Relaxed surfaces of SrIrO3 (Pnma)

Miller indices refer to the conventional cell with roughly a = 5.7 Å, b = 7.9 Å, c = 5.6 Å. A slab's termination, or an adsorbate's site, needn't be the most stable one. Unless it was free, the lattice is the bulk crystal's, which may come from another functional.

A (201) slab (20 Ir, 60 O and 20 Sr atoms, net moment 15.7 μB), relaxed in r2SCAN with the first 34 atoms held:
100
Lattice="7.8826 0 0 0 12.4845 0 0 0 27.8541" pbc="T T F"
O 4.245 2.177 11.798
O 7.579 2.177 11.798
Sr 5.912 0.117 12.354
O 5.912 5.824 12.403
Ir 0 6.23 12.528
Ir 3.941 6.23 12.528
O 1.971 6.637 12.653
Sr 1.971 12.343 12.701
O 0.303 10.283 13.257
O 3.638 10.283 13.257
O 1.971 2.139 13.527
O 0.303 4.461 13.468
O 3.638 4.461 13.468
Sr 5.912 8.786 13.571
Ir 0 2.482 13.778
Ir 3.941 2.482 13.778
O 5.912 2.826 14.029
Sr 1.971 8.663 13.985
O 4.245 0.503 14.088
O 7.579 0.503 14.088
O 4.245 7.166 14.299
O 7.579 7.166 14.299
Sr 5.912 5.106 14.855
O 5.912 10.813 14.903
Ir 0 11.219 15.028
Ir 3.941 11.219 15.028
Sr 1.971 4.848 15.202
O 1.971 11.626 15.153
O 0.303 2.787 15.758
O 3.638 2.787 15.758
O 1.971 7.128 16.028
O 0.303 9.45 15.969
O 3.638 9.45 15.969
Sr 5.912 1.291 16.071
Sr 1.971 1.882 7.658
O 1.971 4.268 8.233
O 0.192 6.382 8.197
O 3.749 6.382 8.197
O 0.267 0.164 8.29
O 3.675 0.164 8.29
Ir 3.946 4.603 8.367
Ir 7.877 4.603 8.367
O 5.912 4.916 8.685
Sr 5.912 11.19 8.801
O 4.149 2.814 8.996
O 7.675 2.814 8.996
Sr 1.971 10.997 9.094
O 4.145 9.492 9.391
O 7.678 9.492 9.391
Sr 5.912 7.397 9.602
Sr 1.971 7.162 9.927
O 5.912 0.735 9.98
Ir 3.947 1.137 9.974
Ir 7.877 1.137 9.974
O 1.971 1.58 10.078
O 0.3 5.4 10.882
O 3.642 5.4 10.882
O 0.357 11.895 10.931
O 3.585 11.895 10.931
Sr 5.912 3.789 10.975
O 1.971 9.374 11.125
Ir 0.002 9.879 11.287
Ir 3.94 9.879 11.287
Sr 1.971 3.635 11.432
O 5.912 10.375 11.405
O 4.385 7.94 11.589
O 7.439 7.94 11.589
Ir 0 7.468 16.298
Ir 3.942 7.468 16.298
O 5.912 7.881 16.532
O 4.268 5.478 16.589
O 7.556 5.478 16.589
Sr 1.971 1.249 16.712
O 4.144 12.043 16.734
O 7.68 12.043 16.734
Sr 5.912 10.286 17.31
O 5.912 3.305 17.503
Sr 1.971 10.479 17.466
Ir 3.946 3.774 17.591
Ir 7.878 3.774 17.591
O 1.971 4.22 17.599
O 0.209 7.713 18.324
O 3.732 7.713 18.324
O 0.152 2.002 18.586
O 3.79 2.002 18.586
Sr 5.912 6.397 18.592
O 1.971 0.023 19.014
Sr 1.971 6.074 19.075
O 4.199 4.695 19.312
O 7.625 4.695 19.312
Ir 0.007 0.296 19.413
Ir 3.935 0.296 19.413
O 5.912 8.919 19.435
O 5.912 0.55 19.547
Ir 0.012 9.255 19.496
Ir 3.93 9.255 19.496
O 1.971 9.162 19.702
Sr 5.912 2.979 19.93
O 4.055 11.037 20.04
O 7.769 11.037 20.04

A (102) slab (20 Ir, 60 O and 20 Sr atoms, net moment 19.2 μB), relaxed in r2SCAN:
100
Lattice="7.8826 0 0 0 12.5027 0 0 0 27.8845" pbc="T T F"
O 5.104 11.683 7.096
Sr 2.037 6.784 7.727
Ir 4.266 0.438 8.007
O 3.755 2.212 8.344
O 0.214 8.534 8.327
O 3.784 8.568 8.379
O 0.214 2.391 8.503
Ir 3.94 4.097 8.582
Ir 7.856 4.159 8.558
O 1.993 4.461 8.571
O 5.874 3.841 8.707
Sr 6.033 9.923 8.679
O 4.2 5.923 9.05
O 7.655 5.929 9.134
Sr 1.936 10.088 9.175
O 0.177 11.846 9.54
O 3.48 11.994 9.465
Sr 1.773 1.291 10.143
O 1.99 7.196 10.051
Ir 0.008 7.609 10.081
Ir 3.95 7.647 10.082
Sr 6.057 1.734 10.151
O 5.903 7.981 10.263
O 5.899 11.035 10.933
O 0.351 9.381 11.004
O 3.582 9.407 11.033
O 4.265 3.443 11.205
O 7.655 3.437 11.23
Sr 5.923 5.271 11.16
Sr 2.005 4.889 11.402
Ir 3.964 11.413 11.363
Ir 7.856 11.362 11.38
O 1.958 11.744 11.664
O 4.379 0.828 11.794
O 7.51 0.794 11.869
O 0.179 6.56 11.938
O 3.83 6.571 11.908
O 1.988 2.347 12.364
Sr 5.916 8.981 12.478
Sr 1.973 8.451 12.606
Ir 3.964 2.528 12.82
Ir 0.021 2.542 12.867
O 5.939 2.61 13.333
O 4.256 10.924 13.271
O 7.613 10.891 13.31
O 5.922 5.904 13.625
O 0.367 4.28 13.773
O 3.591 4.273 13.751
Sr 5.927 0.144 13.881
Ir 3.949 6.236 13.931
Ir 0.008 6.243 13.953
Sr 1.986 12.334 14.004
O 4.308 8.198 14.111
O 7.532 8.206 14.134
O 1.981 6.575 14.259
O 0.315 1.555 14.614
O 3.672 1.587 14.574
O 1.997 9.868 14.551
Ir 3.962 9.936 15.018
Ir 0.023 9.95 15.065
Sr 5.914 4.028 15.279
Sr 1.975 3.498 15.406
O 5.93 10.131 15.52
O 4.12 5.919 15.946
O 7.772 5.908 15.977
O 3.569 11.684 16.016
O 0.438 11.65 16.091
O 5.899 0.735 16.22
Ir 0.022 1.066 16.521
Ir 3.915 1.116 16.504
Sr 5.946 7.589 16.482
Sr 1.982 7.208 16.725
O 0.323 9.036 16.679
O 3.714 9.041 16.655
O 4.292 3.098 16.881
O 7.524 3.071 16.852
O 1.958 1.444 16.952
O 1.961 4.498 17.622
Sr 2.115 10.745 17.733
Sr 5.714 11.188 17.742
Ir 0.008 4.832 17.802
Ir 3.949 4.87 17.804
O 5.931 5.283 17.834
O 4.118 0.632 18.345
O 7.421 0.485 18.42
Sr 5.877 2.391 18.709
O 3.714 6.549 18.751
O 0.259 6.556 18.834
Sr 2.092 2.556 19.205
O 1.933 8.637 19.178
O 5.934 8.018 19.313
Ir 3.915 8.319 19.326
Ir 7.881 8.381 19.302
O 4.155 10.088 19.381
O 7.726 3.911 19.505
O 7.696 10.266 19.541
O 4.155 3.944 19.558
Ir 0.325 12.041 19.878
Sr 5.978 5.694 20.158
O 1.162 0.796 20.789

A (201) slab (20 Ir, 60 O and 20 Sr atoms, net moment 17.5 μB), relaxed in r2SCAN:
100
Lattice="7.8826 0 0 0 12.4845 0 0 0 27.9026" pbc="T T F"
O 2.791 2.138 7.066
Sr 2.007 6.927 7.774
Ir 3.544 0.855 8.005
O 0.227 5.199 8.342
O 3.854 11.54 8.318
O 3.691 5.18 8.406
O 2.008 9.318 8.401
O 0.222 11.357 8.441
Ir 3.952 9.642 8.563
Ir 7.874 9.589 8.56
Sr 5.974 3.775 8.721
O 5.9 9.927 8.884
Sr 1.876 3.522 9.057
O 4.162 7.835 9.109
O 7.69 7.818 9.146
O 4.425 1.84 9.395
O 7.589 2.008 9.518
Sr 6.13 12.301 9.907
O 5.885 5.672 10.106
Ir 3.937 6.094 10.096
Ir 7.856 6.138 10.08
O 1.964 6.564 10.185
Sr 1.874 12.071 10.336
O 1.966 1.962 11.042
O 3.579 4.344 11.01
O 0.305 4.391 10.99
O 3.646 10.343 11.144
Sr 5.855 8.773 11.197
O 0.157 10.399 11.156
Ir 3.94 2.338 11.337
Ir 7.862 2.398 11.389
O 5.899 2.793 11.649
Sr 1.914 8.613 11.572
O 4.324 0.399 11.701
O 7.479 0.464 11.842
O 4.14 7.128 11.911
O 7.577 7.155 11.94
Sr 5.903 5.075 12.481
Sr 1.946 4.938 12.73
O 5.895 10.713 12.767
Ir 3.932 11.21 12.798
O 1.945 11.695 12.841
Ir 7.858 11.213 12.853
O 0.245 2.83 13.324
O 3.621 2.763 13.28
Sr 5.863 1.254 13.703
O 1.943 7.194 13.671
O 0.287 9.46 13.746
O 3.638 9.459 13.757
Ir 3.914 7.468 13.938
Ir 7.856 7.474 13.965
O 7.579 5.484 14.145
Sr 1.922 1.205 14.199
O 4.229 5.483 14.157
O 5.884 7.749 14.232
O 4.186 12.113 14.579
O 7.562 12.18 14.623
Ir 3.917 3.73 15.049
O 5.886 3.248 15.062
Ir 7.873 3.733 15.104
O 1.954 4.23 15.135
Sr 5.887 10.005 15.173
Sr 1.962 9.867 15.422
O 0.199 7.815 15.992
O 3.636 7.788 15.962
O 3.538 1.994 16.061
O 0.383 2.06 16.202
Sr 5.855 6.329 16.331
O 1.958 12.15 16.253
Ir 3.921 0.06 16.514
Ir 7.881 0.12 16.566
O 4.098 4.544 16.747
Sr 1.914 6.17 16.706
O 7.587 4.6 16.758
O 5.907 0.496 16.861
O 4.246 10.551 16.912
O 7.52 10.599 16.893
Sr 5.816 2.872 17.567
O 5.905 8.379 17.718
Ir 3.914 8.805 17.823
Ir 7.879 8.849 17.807
O 1.943 9.271 17.796
Sr 2.189 2.642 17.995
O 3.648 0.451 18.385
O 0.484 0.618 18.507
O 0.221 7.107 18.794
O 3.748 7.124 18.757
Sr 5.818 11.42 18.846
O 1.959 5.015 19.018
Sr 2.033 11.168 19.181
Ir 0.011 5.301 19.34
Ir 3.932 5.353 19.343
O 4.163 3.586 19.462
O 5.949 5.625 19.502
O 7.632 9.763 19.497
O 7.796 3.403 19.585
O 4.169 9.744 19.561
Ir 7.485 1.603 19.897
Sr 5.948 8.016 20.129
O 6.732 0.32 20.837

A (112) slab (20 Ir, 60 O and 20 Sr atoms, net moment 17.7 μB), relaxed in r2SCAN with the first 37 atoms held:
100
Lattice="9.6659 0 0 -3.1908 10.6953 0 0 0 27.5044" pbc="T T F"
O 6.399 3.127 11.741
O 4.885 8.573 11.681
O 2.021 0.585 11.876
O 6.026 5.959 11.859
Sr 0.135 8.871 11.945
Sr 1.484 3.227 12.127
O 0.698 6.505 12.078
O 7.349 0.531 12.461
Ir 8.047 2.422 12.663
Ir 6.452 7.769 12.663
O -0.921 4.313 12.866
Sr 4.944 1.617 13.2
O 2.54 9.034 13.249
Sr 3.103 6.668 13.381
O 4.407 4.259 13.451
O -2.788 9.58 13.468
O 0.029 1.717 13.586
O -1.648 6.966 13.646
Ir 1.595 0.476 13.854
Ir 0 5.824 13.854
O 1.648 4.681 14.061
O -0.029 9.93 14.121
O 2.788 2.068 14.24
Sr 6.563 4.979 14.326
O 5.259 7.388 14.256
O 7.126 2.613 14.458
Sr 4.721 10.03 14.507
O 0.921 7.334 14.841
Ir 3.214 3.878 15.044
Ir 1.619 9.225 15.044
O 5.507 0.421 15.247
O -0.698 5.143 15.63
Sr -1.484 8.42 15.581
O 1.169 0.367 15.831
Sr -0.135 2.776 15.762
O 3.64 5.688 15.848
O 3.267 8.52 15.967
O 4.416 8.588 7.771
O -2.566 9.744 7.896
Sr 1.975 8.88 8.298
Ir 5.314 10.091 8.273
O 8.869 1.274 8.437
O 7.226 7.13 8.519
O 2.63 6.353 8.641
Sr 3.201 3.869 8.724
O 8.358 3.893 8.669
Ir -1.315 8.524 8.694
O 4.388 1.543 8.75
Ir 0.172 2.903 9.015
O 1.722 1.815 9.39
O 0.054 7.257 9.442
O -0.211 9.946 9.376
Sr 6.639 2.224 9.47
O 5.363 4.538 9.622
Sr 4.931 7.025 9.646
O 3.806 10.421 9.56
O 1.063 4.451 9.995
Ir 3.313 1.001 10.194
Ir 1.663 6.366 10.28
Sr -1.489 5.561 10.53
O 2.273 8.27 10.53
O 8.917 2.182 10.997
O 3.622 2.82 11.059
Sr 6.388 10.551 11.067
O 3.323 5.68 11.193
O -2.134 8.148 11.199
O 4.786 0.214 11.262
Ir 3.238 9.762 11.442
Ir 4.843 4.381 11.492
O 4.751 3.088 16.046
Ir 6.384 1.924 16.224
Ir 4.832 7.227 16.259
O 7.999 0.728 16.53
O 2.09 3.511 16.506
O 6.432 6.003 16.573
Sr 1.37 5.922 16.726
O 6.088 8.775 16.808
O 0.832 9.567 16.883
Sr 3.141 1.25 17.089
O 7.363 3.41 17.18
Ir 6.478 10.656 17.466
Ir 7.941 5.29 17.626
O 5.69 1.496 18.043
Sr 3.197 9.83 17.97
O 0.445 1.846 18.092
Sr 4.865 4.215 18.149
Ir -0.113 8.57 18.237
O 4.342 7.032 18.251
O -1.609 9.844 18.341
O -0.213 4.417 18.509
O -1.092 6.98 18.472
Ir 1.353 3.466 19.042
O 5.368 10.31 19.044
Sr 7.964 2.18 19.134
O 1.578 8.006 19.091
O 2.944 2.635 19.192
O 6.809 5.183 19.201
Ir 2.752 6.578 19.188
Sr 6.403 7.895 19.162
O 2.182 5.014 19.964

A (102) slab (20 Ir, 60 O and 20 Sr atoms, net moment 21.1 μB), relaxed in r2SCAN:
100
Lattice="7.8826 0 0 0 12.5027 0 0 0 28.0068" pbc="T T F"
O 5.029 1.706 7.044
Sr 5.935 9.314 7.817
Ir 4.224 2.894 8.06
O 3.791 4.659 8.411
O 7.694 11.033 8.428
O 0.108 4.72 8.508
O 4.205 11.065 8.486
O 5.912 6.441 8.616
Ir 0.045 6.536 8.652
Ir 3.906 6.544 8.658
O 1.971 6.713 8.771
Sr 6.061 0.25 8.867
Sr 1.956 12.324 9.014
O 4.248 8.356 9.231
O 7.61 8.376 9.263
O 3.457 1.881 9.489
O 0.25 1.701 9.585
O 1.981 9.864 9.919
Sr 1.725 3.731 10.149
Sr 6.023 4.292 10.198
Ir 0.06 10.116 10.179
Ir 3.915 10.122 10.175
O 5.936 10.21 10.469
O 3.524 11.903 11.049
O 5.926 1.001 11.116
O 0.352 11.859 11.148
O 4.276 5.944 11.249
O 7.659 5.933 11.28
Sr 5.951 7.753 11.276
Ir 3.936 1.38 11.434
Sr 2.011 7.351 11.397
Ir 0.035 1.328 11.46
O 1.971 1.766 11.762
O 4.37 3.309 11.821
O 7.543 3.287 11.854
O 0.296 9.036 12.018
O 3.708 9.069 11.997
O 1.999 4.85 12.383
Sr 5.936 11.454 12.569
Sr 1.993 10.959 12.724
Ir 0.034 5.017 12.898
Ir 3.97 5.006 12.851
O 5.946 5.084 13.347
O 4.234 0.913 13.352
O 7.653 0.913 13.407
O 5.935 8.433 13.642
O 0.354 6.758 13.837
O 3.631 6.752 13.807
Sr 5.934 2.631 13.882
Ir 0.022 8.736 14.013
Ir 3.963 8.725 13.994
Sr 1.992 2.327 14.125
O 4.296 10.702 14.17
O 7.572 10.708 14.2
O 1.994 9.027 14.365
O 3.712 4.044 14.6
O 0.293 4.044 14.655
O 2.005 12.376 14.66
Ir 3.976 12.443 15.109
Ir 0.028 12.454 15.155
Sr 5.934 6.501 15.282
Sr 1.995 6.007 15.438
O 5.941 0.108 15.624
O 4.237 8.424 15.989
O 7.649 8.391 16.01
O 0.428 1.648 16.186
O 3.601 1.671 16.153
O 5.912 3.191 16.245
Ir 3.977 3.63 16.547
Ir 7.877 3.578 16.573
Sr 5.952 10.109 16.61
Sr 2.01 9.707 16.731
O 3.718 11.527 16.727
O 0.335 11.516 16.758
O 1.985 3.957 16.89
O 4.293 5.601 16.859
O 7.465 5.558 16.958
O 1.995 7.251 17.538
Sr 2.081 0.665 17.809
Ir 4.002 7.344 17.828
Ir 7.856 7.338 17.832
Sr 5.666 1.226 17.858
O 5.923 7.596 18.088
O 4.191 3.256 18.421
O 7.398 3.077 18.518
O 3.669 9.084 18.744
O 0.306 9.104 18.776
Sr 5.898 5.136 18.993
Sr 2.119 4.708 19.14
O 5.912 10.748 19.236
Ir 7.847 10.916 19.349
Ir 3.986 10.924 19.355
O 1.97 11.019 19.391
O 4.05 0.238 19.499
O 0.264 6.396 19.521
O 7.732 0.299 19.596
O 3.753 6.427 19.579
Ir 0.283 2.063 19.947
Sr 1.994 8.146 20.19
O 1.087 3.252 20.963

A (011) slab (12 Ir, 36 O and 12 Sr atoms, net moment 11.8 μB), relaxed in r2SCAN:
60
Lattice="5.5941 0 0 0 9.6581 0 0 0 29.064" pbc="T T F"
O 1.102 7.185 8.393
O 2.825 0.175 8.478
O 4.207 6.949 8.489
Ir 2.719 8 8.475
Sr 2.834 4.51 8.712
O 1.497 2.409 8.804
Sr 0.027 0.396 8.864
O 4.23 2.327 8.911
O 0.03 4.829 8.976
Ir 2.777 1.617 9.924
Ir 0.004 6.435 9.899
O 5.564 8.257 10.776
Sr 5.529 3.292 10.891
O 2.949 3.417 10.859
O 1.702 5.913 10.929
O 1.126 1.098 11.089
O 3.978 0.756 11.303
Sr 3.032 7.925 11.392
O 4.469 5.7 11.459
Ir 2.797 4.809 12.262
Ir 5.557 9.639 12.257
O 1.122 3.902 12.976
O 1.608 8.779 13.076
Sr 2.592 1.6 13.294
Sr 0.19 6.423 13.383
O 3.904 3.645 13.458
O 4.43 8.461 13.49
O 0.038 1.335 13.727
O 2.678 6.233 13.706
Ir 5.571 3.196 14.474
Ir 2.774 8.051 14.59
O 2.835 0.254 15.337
O 5.475 5.014 15.358
O 1.633 2.786 15.574
O 1.107 7.602 15.606
Sr 2.987 4.824 15.682
Sr 5.389 9.648 15.771
O 4.405 2.469 15.988
O 3.919 7.346 16.088
Ir 2.76 1.608 16.807
Ir 0 6.438 16.802
O 1.672 5.547 17.605
Sr 0.235 3.322 17.672
O 1.181 0.833 17.761
O 3.923 0.491 17.976
O 4.499 5.334 18.135
O 0.152 7.83 18.205
Sr 2.731 7.956 18.173
O 2.767 2.99 18.288
Ir 5.574 9.63 19.14
Ir 2.801 4.812 19.165
O 2.827 6.418 20.088
Sr 2.824 1.193 20.2
O 1.433 8.921 20.153
O 4.294 8.838 20.26
Sr 0.037 6.737 20.352
O 0.028 1.414 20.586
Ir 5.517 3.248 20.589
O 1.41 4.298 20.575
O 3.899 4.062 20.671

A (130) slab (20 Ir, 60 O and 20 Sr atoms, net moment 18 μB), relaxed in r2SCAN with the first 40 atoms held:
100
Lattice="5.5806 0 0 0 18.5412 0 0 0 27.9311" pbc="T T F"
O 3.95 11.309 11.708
O 1.63 2.463 11.907
Sr 2.828 15.835 11.992
O 3.21 6.693 12.052
O 0.419 16.092 12.112
Sr 0.038 6.95 12.173
O 4.421 1.78 12.257
O 1.16 11.476 12.457
Ir 0 3.388 12.677
Ir 2.79 12.658 12.677
O 4.421 13.841 12.897
O 1.16 4.995 13.096
O 5.161 9.225 13.241
Sr 5.543 18.367 13.181
O 2.371 0.082 13.301
O 3.95 4.312 13.446
Sr 2.752 9.482 13.362
O 1.63 14.008 13.646
Ir 2.79 5.919 13.866
Ir 0 15.19 13.866
O 3.95 16.372 14.086
O 1.63 7.527 14.285
Sr 2.828 2.357 14.37
O 3.21 11.757 14.43
O 0.419 2.614 14.49
O 4.421 6.844 14.635
Sr 0.038 12.013 14.551
O 1.16 16.539 14.835
Ir 0 8.451 15.055
Ir 2.79 17.722 15.055
O 4.421 0.363 15.275
O 1.16 10.058 15.475
Sr 5.543 4.889 15.559
O 5.161 14.288 15.619
O 2.371 5.145 15.679
Sr 2.752 14.545 15.74
O 3.95 9.375 15.824
O 1.63 0.53 16.024
Ir 0 1.712 16.244
Ir 2.79 10.983 16.244
O 2.701 1.975 6.964
O 3.114 14.1 7.329
O 4.426 4.641 7.358
Ir 2.929 3.634 7.49
Sr 2.837 18.361 8.425
O 1.488 4.245 8.538
Sr 0.11 8.617 8.563
O 2.561 8.801 8.625
O 5.334 18.125 8.607
Ir 5.559 5.515 8.712
Ir 2.943 15.182 8.653
O 4.003 6.461 9.276
O 1.652 16.176 9.529
Sr 0.022 2.008 9.715
O 0.217 11.021 9.706
Sr 2.706 10.991 9.72
O 3.098 1.734 9.821
O 4.445 15.43 9.762
O 1.155 6.585 9.929
Ir 2.802 7.704 10.225
Ir 0.01 17.057 10.187
O 4.485 8.745 10.579
O 1.081 0.109 10.804
Sr 5.57 13.367 10.824
Sr 2.726 4.439 10.862
O 2.46 13.434 10.94
O 3.89 17.794 10.936
O 5.191 4.103 10.97
O 1.678 9.027 11.233
Ir 2.78 0.884 11.514
Ir 5.572 10.151 11.492
O 3.965 2.897 16.403
O 1.646 12.59 16.708
O 3.181 16.928 16.739
Sr 2.827 7.428 16.757
O 0.386 7.75 16.765
O 4.47 11.808 16.908
Sr 0.061 16.96 17
O 1.057 3.065 17.236
Ir 2.777 4.044 17.545
Ir 5.539 13.402 17.503
O 4.28 5.382 17.747
O 5.295 0.812 17.937
Sr 0.005 9.911 17.982
O 2.518 10.162 18.006
Sr 2.825 0.63 18.125
O 3.832 14.221 18.107
O 1.17 14.931 18.054
O 1.493 5.044 18.842
Ir 5.579 6.071 18.901
Ir 2.731 15.623 19.003
O 3.143 2.907 19.084
O 0.212 12.361 19.09
Sr 2.68 12.391 19.076
O 1.537 17.191 19.323
Sr 5.567 2.739 19.471
O 5.241 7.654 19.575
O 4.278 16.326 19.811
Ir 5.519 17.551 20.305
O 0.147 0.627 20.975

A (210) slab (16 Ir, 48 O and 16 Sr atoms, net moment 12.6 μB), relaxed in r2SCAN:
80
Lattice="5.5806 0 0 0 16.7283 0 0 0 25.944" pbc="T T F"
O 1.424 5.344 7.892
O 1.313 13.49 7.885
O 3.131 15.46 7.879
O 4.939 7.07 8.104
Ir 2.906 0.517 8.383
Sr 2.549 7.582 8.5
Sr 0.104 15.553 8.484
O 4.355 1.607 8.63
O 1.281 1.324 8.727
Ir 5.415 5.462 8.799
O 3.893 9.966 8.875
Ir 2.809 13.747 8.936
Sr 0.044 11.699 9.213
Sr 2.689 3.692 9.36
O 1.319 9.581 9.365
O 0.261 3.724 9.685
O 2.362 12.082 9.929
O 4.436 13.994 10.049
Ir 5.542 1.808 10.226
O 3.998 5.619 10.214
Ir 2.848 10.209 10.369
O 1.553 14.83 10.412
O 1.407 6.411 10.614
O 5.134 16.604 10.706
O 3.305 8.289 10.856
Sr 0.107 8.447 11.122
O 3.873 2.447 11.239
Sr 2.708 0.042 11.313
O 4.537 10.901 11.36
Ir 5.566 14.851 11.602
Ir 2.936 6.511 11.693
O 1.186 2.117 11.916
Sr 0.056 4.541 12.026
O 1.708 10.491 12.005
Sr 2.862 12.938 12.152
O 2.474 4.697 12.439
O 0.44 13.067 12.413
O 4.624 6.66 12.803
O 3.866 15.03 12.82
Ir 2.861 2.795 12.946
Ir 0.07 11.182 12.998
O 1.834 7.316 13.141
O 1.076 15.674 13.125
O 3.231 0.91 13.531
O 5.264 9.279 13.505
Sr 0.072 1.038 13.792
O 4.498 3.485 13.939
Sr 2.846 9.436 13.918
O 3.976 11.859 14.028
Ir 0.146 7.465 14.251
Ir 2.776 15.853 14.342
O 1.747 3.075 14.584
Sr 5.498 13.934 14.631
O 1.083 11.53 14.705
Sr 2.897 5.529 14.822
O 0.515 5.687 15.088
O 2.344 14.101 15.238
O 4.197 7.565 15.33
O 4.343 15.874 15.532
Ir 0.058 3.767 15.575
O 1.208 8.357 15.73
Ir 2.752 12.168 15.718
O 1.646 16.711 15.895
O 5.152 1.894 16.015
O 3.051 10.252 16.259
O 4.109 4.395 16.579
Sr 5.48 10.284 16.584
Sr 2.834 2.278 16.731
Ir 0.019 0.229 17.008
O 1.103 4.01 17.069
Ir 2.625 8.514 17.145
O 4.071 12.653 17.217
O 1.565 12.369 17.314
Sr 5.34 6.394 17.444
Sr 2.894 15.151 17.46
Ir 0.116 13.46 17.561
O 2.149 6.907 17.84
O 4.103 0.487 18.059
O 4.214 8.633 18.052
O 0.341 15.245 18.065

A (130) slab (20 Ir, 60 O and 20 Sr atoms, net moment 17.1 μB), relaxed in r2SCAN with the first 36 atoms held:
100
Lattice="5.5806 0 0 0 18.5412 0 0 0 27.3513" pbc="T T F"
O 3.95 4.312 11.472
O 1.63 14.008 11.672
Ir 2.79 5.919 11.892
Ir 0 15.19 11.892
O 3.95 16.372 12.112
O 1.63 7.527 12.312
Sr 2.828 2.357 12.396
O 0.419 2.614 12.516
O 3.21 11.757 12.457
Sr 0.038 12.013 12.577
O 4.421 6.844 12.661
O 1.16 16.539 12.861
Ir 0 8.451 13.081
Ir 2.79 17.722 13.081
O 4.421 0.363 13.301
O 1.16 10.058 13.501
Sr 5.543 4.889 13.585
O 5.161 14.288 13.646
O 2.371 5.145 13.706
Sr 2.752 14.545 13.766
O 3.95 9.375 13.85
O 1.63 0.53 14.05
Ir 0 1.712 14.27
Ir 2.79 10.983 14.27
O 3.95 2.894 14.49
O 1.63 12.59 14.69
Sr 2.828 7.421 14.774
O 3.21 16.82 14.835
O 0.419 7.677 14.895
O 4.421 11.907 15.04
Sr 0.038 17.077 14.955
O 1.16 3.062 15.239
Ir 2.79 4.244 15.459
Ir 0 13.514 15.459
O 4.421 5.426 15.679
O 1.16 15.122 15.879
O 5.364 16.112 7.042
O 2.8 7.004 7.407
O 3.092 2.223 7.783
Sr 5.57 2.285 7.83
O 4.435 9.705 7.78
Ir 2.958 8.665 7.924
Ir 5.533 17.581 7.961
O 1.209 0.207 8.653
Sr 0.066 13.813 8.79
O 5.391 4.428 8.945
Sr 2.864 4.592 8.939
O 1.496 9.285 8.938
O 2.506 13.818 9.037
O 4.019 18.028 8.999
Ir 0 10.585 9.134
Ir 2.833 1.102 9.364
O 4.03 11.535 9.669
O 1.735 2.698 9.995
O 4.53 1.842 10.114
Sr 0.028 7.012 10.108
Sr 2.774 16.059 10.062
O 3.13 6.709 10.199
O 0.319 16.001 10.175
O 1.197 11.581 10.369
Ir 2.802 12.754 10.629
Ir 0.028 3.492 10.704
O 4.489 13.831 10.92
O 2.443 0.035 11.242
O 1.098 5.118 11.202
Sr 5.56 18.385 11.215
Sr 2.718 9.497 11.267
O 5.18 9.131 11.366
O 2.39 10.303 15.985
O 5.234 0.858 16.11
Sr 2.77 1.049 16.136
Sr 5.508 9.936 16.084
O 3.888 14.316 16.149
O 1.698 5.603 16.432
Ir 2.819 15.942 16.647
Ir 0.012 6.679 16.722
O 3.987 7.853 16.982
O 3.11 3.433 17.176
Sr 2.818 12.422 17.243
O 0.34 12.724 17.152
O 1.74 17.592 17.237
Sr 5.564 3.374 17.289
O 4.525 16.736 17.357
O 1.239 7.898 17.682
Ir 0.043 18.332 17.987
Ir 2.79 8.849 18.217
O 5.296 5.616 18.315
O 1.228 1.406 18.352
O 4.286 10.149 18.413
Sr 0.074 14.842 18.412
O 2.601 15.006 18.406
Sr 2.857 5.621 18.562
O 3.999 0.685 18.698
Ir 2.743 1.853 19.391
Ir 0.167 10.768 19.428
Sr 2.78 17.149 19.522
O 1.645 9.729 19.571
O 0.302 17.211 19.568
O 0.01 12.43 19.945
O 2.574 3.322 20.309
